Relaxed crystal structures

LaFeO3 (Pnma), relaxed in PBE:
{"group": "Pnma", "cell": {"a": 5.653, "b": 7.888, "c": 5.556}, "sites": [["La", "4c", 0.0425, 0.25, 0.4911], ["Fe", "4a", 0, 0, 0], ["O", "4c", 0.4797, 0.25, 0.5801], ["O", "8d", 0.2095, 0.5427, 0.7111]]}

FeTaO4 (P2/c), relaxed in PBE:
{"group": "P2/c", "cell": {"a": 4.675, "b": 5.692, "c": 5.04, "beta": 89.96}, "sites": [["Fe", "2f", 0.5, 0.6697, 0.25], ["Ta", "2e", 0, 0.1796, 0.25], ["O", "4g", 0.2243, 0.114, 0.5779], ["O", "4g", 0.2694, 0.3826, 0.0826]]}

FeTa2O6 (Immm), relaxed in PBE:
{"group": "Immm", "cell": {"a": 7.581, "b": 7.71, "c": 7.624}, "sites": [["Fe", "2b", 0, 0.5, 0.5], ["Fe", "2d", 0.5, 0, 0.5], ["Ta", "8k", 0.25, 0.25, 0.25], ["O", "8l", 0, 0.2073, 0.2999], ["O", "8m", 0.3021, 0, 0.1887], ["O", "8n", 0.1881, 0.3077, 0]]}

FeAl2O4 (Fd-3m), relaxed in PBE:
{"group": "Fd-3m", "origin": 2, "cell": {"a": 8.211}, "sites": [["Fe", "8a", 0.125, 0.125, 0.125], ["Al", "16d", 0.5, 0.5, 0.5], ["O", "32e", 0.265, 0.265, 0.265]]}

FeTa3O6 (P63/mcm), relaxed in PBE:
{"group": "P6_3/mcm", "cell": {"a": 5.095, "c": 10.66}, "sites": [["Fe", "2b", 0, 0, 0], ["Ta", "6g", 0.3422, 0, 0.25], ["O", "12k", 0.6797, 0, 0.1306]]}

FeHfO3 (R-3), relaxed in PBE:
{"group": "R-3", "cell": {"a": 5.382, "c": 14.211}, "sites": [["Fe", "6c", 0, 0, 0.3532], ["Hf", "6c", 0, 0, 0.1479], ["O", "18f", 0.3095, 0.0078, 0.2482]]}

FeTa2O6 (R3), relaxed in PBE:
{"group": "R3", "cell": {"a": 5.271, "c": 14.042}, "sites": [["Fe", "3a", 0, 0, 0.29], ["Ta", "3a", 0, 0, 0.9945], ["Ta", "3a", 0, 0, 0.4968], ["O", "9b", 0.0856, 0.3435, 0.0661], ["O", "9b", 0.6683, 0.9643, 0.5695]]}
